Relaxed structures: Fm-3m Ag(100) on Fm-3m TaN(100)

5 cells of Ag(100) on 4 of TaN(100), with [031] along [011]; the film is strained by −3.9% and −3.9% in the plane and +5.0% along its normal. The learned potential PET-MAD placed the film on the substrate, for up to three pairs of terminations. DFT then relaxed up to 6 Å on each side of the interface, with the rest of the substrate held and the rest of the film rigid, and the same atoms of each slab alone.

The interface (Ag30N24Ta24), relaxed in r2SCAN+rVV10:
78
Lattice="6.2063 0 0 0 6.2063 0 0 0 38.4" pbc="T T F"
N 2.826 3.003 6.869
N 5.929 3.003 6.869
N 2.826 6.106 6.869
N 5.929 6.106 6.869
Ta 1.272 1.448 7.23
Ta 4.376 1.448 7.23
Ta 1.272 4.551 7.23
Ta 4.376 4.551 7.23
Ta 2.865 3.025 9.156
Ta 5.969 3.025 9.156
Ta 2.865 6.128 9.156
Ta 5.969 6.128 9.156
N 1.314 1.476 9.407
N 4.418 1.476 9.407
N 1.314 4.58 9.407
N 4.418 4.58 9.407
N 2.802 3.011 11.411
N 5.905 3.011 11.411
N 2.802 6.114 11.411
N 5.905 6.114 11.411
Ta 1.259 1.462 11.622
Ta 4.362 1.462 11.622
Ta 1.259 4.565 11.622
Ta 4.362 4.565 11.622
Ta 5.923 3.191 13.642
Ta 5.927 5.943 13.636
Ta 2.829 0.063 13.66
N 1.085 1.452 13.735
N 4.56 1.475 13.736
Ta 2.821 2.868 13.658
N 1.429 4.571 13.829
N 4.213 4.565 13.822
Ta 4.355 1.312 15.875
Ta 1.295 1.602 15.869
N 2.964 3.002 15.882
N 5.796 2.985 15.878
N 2.682 6.121 15.883
N 6.054 6.145 15.888
Ta 4.363 4.678 16.04
Ta 1.281 4.455 16.05
N 1.27 1.444 17.984
N 4.391 1.48 17.955
Ta 2.789 3.11 18.062
Ta 6.032 3.087 18.059
Ta 5.835 5.994 18.081
Ta 2.864 6.072 18.062
N 4.365 4.467 18.3
N 1.288 4.655 18.338
Ag 0.081 0.984 20.747
Ag 2.573 2.195 20.792
Ag 5.052 3.438 20.826
Ag 1.337 4.694 20.784
Ag 3.832 5.955 20.822
Ag 1.957 0.343 22.934
Ag 0.705 2.828 22.935
Ag 3.189 4.067 22.939
Ag 5.687 5.325 22.937
Ag 4.435 1.594 22.97
Ag 0.095 0.971 25.08
Ag 2.567 2.207 25.077
Ag 5.054 3.457 25.082
Ag 1.332 4.692 25.086
Ag 3.818 5.931 25.08
Ag 1.953 0.348 27.217
Ag 4.435 1.589 27.217
Ag 0.712 2.83 27.217
Ag 3.194 4.072 27.217
Ag 5.677 5.313 27.217
Ag 0.082 0.961 29.364
Ag 2.565 2.203 29.364
Ag 5.047 3.444 29.364
Ag 1.323 4.685 29.364
Ag 3.806 5.926 29.364
Ag 1.943 0.341 31.486
Ag 4.426 1.582 31.486
Ag 0.702 2.824 31.486
Ag 3.184 4.065 31.486
Ag 5.667 5.306 31.486

The strained slab of Fm-3m Ag(100) alone (Ag30), relaxed in r2SCAN+rVV10:
30
Lattice="6.2063 0 0 0 6.2063 0 0 0 24" pbc="T T F"
Ag 0.114 0.863 6.659
Ag 2.596 2.104 6.659
Ag 5.079 3.345 6.659
Ag 1.355 4.587 6.659
Ag 3.837 5.828 6.659
Ag 1.976 0.242 8.782
Ag 4.459 1.483 8.782
Ag 0.735 2.725 8.782
Ag 3.218 3.966 8.782
Ag 5.7 5.207 8.782
Ag 0.117 0.863 10.928
Ag 2.6 2.105 10.928
Ag 5.082 3.346 10.928
Ag 1.359 4.587 10.928
Ag 3.841 5.828 10.928
Ag 1.983 0.245 13.072
Ag 4.466 1.486 13.072
Ag 0.742 2.727 13.072
Ag 3.224 3.968 13.072
Ag 5.707 5.21 13.072
Ag 0.112 0.858 15.219
Ag 2.595 2.099 15.219
Ag 5.077 3.34 15.219
Ag 1.354 4.582 15.219
Ag 3.836 5.823 15.219
Ag 1.973 0.238 17.34
Ag 4.456 1.479 17.34
Ag 0.732 2.72 17.34
Ag 3.215 3.961 17.34
Ag 5.697 5.203 17.34
